Relaxed crystal structures

CsAuO2 (Cmcm), relaxed in HSE06:
{"group": "Cmcm", "cell": {"a": 5.235, "b": 12.658, "c": 6.016}, "sites": [["Cs", "4c", 0, 0.1936, 0.25], ["Au", "4c", 0, 0.4982, 0.25], ["O", "8f", 0, 0.3966, 0.5036]]}

LiCuO2 (C2/m), relaxed in HSE06:
{"group": "C2/m", "cell": {"a": 5.772, "b": 2.681, "c": 5.721, "beta": 122.2}, "sites": [["Li", "2d", 0, 0.5, 0.5], ["Cu", "2a", 0, 0, 0], ["O", "4i", 0.3233, 0, 0.7533]]}

NaAuO2 (C2/m), relaxed in HSE06:
{"group": "C2/m", "cell": {"a": 6.682, "b": 2.997, "c": 6.576, "beta": 124.37}, "sites": [["Na", "2d", 0, 0.5, 0.5], ["Au", "2a", 0, 0, 0], ["O", "4i", 0.346, 0, 0.7576]]}

CsAuSe2 (P4/mbm), relaxed in HSE06:
{"group": "P4/mbm", "cell": {"a": 8.442, "c": 3.76}, "sites": [["Cs", "2a", 0, 0, 0], ["Au", "2d", 0, 0.5, 0], ["Se", "4h", 0.1363, 0.6363, 0.5]]}

NaCuSe2 (I-4m2), relaxed in HSE06:
{"group": "I-4m2", "cell": {"a": 4.179, "c": 9.929}, "sites": [["Na", "2a", 0, 0, 0], ["Cu", "2c", 0, 0.5, 0.25], ["Se", "4e", 0, 0, 0.3774]]}

NaAuS2 (C2/m), relaxed in HSE06:
{"group": "C2/m", "cell": {"a": 8.569, "b": 3.519, "c": 8.034, "beta": 129.96}, "sites": [["Na", "2d", 0, 0.5, 0.5], ["Au", "2a", 0, 0, 0], ["S", "4i", 0.3633, 0, 0.7473]]}

NaAuSe2 (C2/m), relaxed in HSE06:
{"group": "C2/m", "cell": {"a": 9.265, "b": 3.728, "c": 8.361, "beta": 132.44}, "sites": [["Na", "2d", 0, 0.5, 0.5], ["Au", "2a", 0, 0, 0], ["Se", "4i", 0.358, 0, 0.7356]]}

LiAuS2 (C2/m), relaxed in HSE06:
{"group": "C2/m", "cell": {"a": 7.644, "b": 3.507, "c": 7.311, "beta": 127.32}, "sites": [["Li", "2d", 0, 0.5, 0.5], ["Au", "2a", 0, 0, 0], ["S", "4i", 0.3516, 0, 0.73]]}

RbAuSe2 (C2/m), relaxed in HSE06:
{"group": "C2/m", "cell": {"a": 11.12, "b": 3.768, "c": 9.261, "beta": 134.63}, "sites": [["Rb", "2d", 0, 0.5, 0.5], ["Au", "2a", 0, 0, 0], ["Se", "4i", 0.3714, 0, 0.7551]]}

NaCuS2 (C2/m), relaxed in HSE06:
{"group": "C2/m", "cell": {"a": 8.568, "b": 3.387, "c": 7.788, "beta": 131.43}, "sites": [["Na", "2d", 0, 0.5, 0.5], ["Cu", "2a", 0, 0, 0], ["S", "4i", 0.3701, 0, 0.758]]}

RbAuSe2 (Pmmm), relaxed in HSE06:
{"group": "Pmmm", "cell": {"a": 3.725, "b": 5.041, "c": 6.982}, "sites": [["Rb", "1a", 0, 0, 0], ["Au", "1g", 0, 0.5, 0.5], ["Se", "2t", 0.5, 0.5, 0.2654]]}
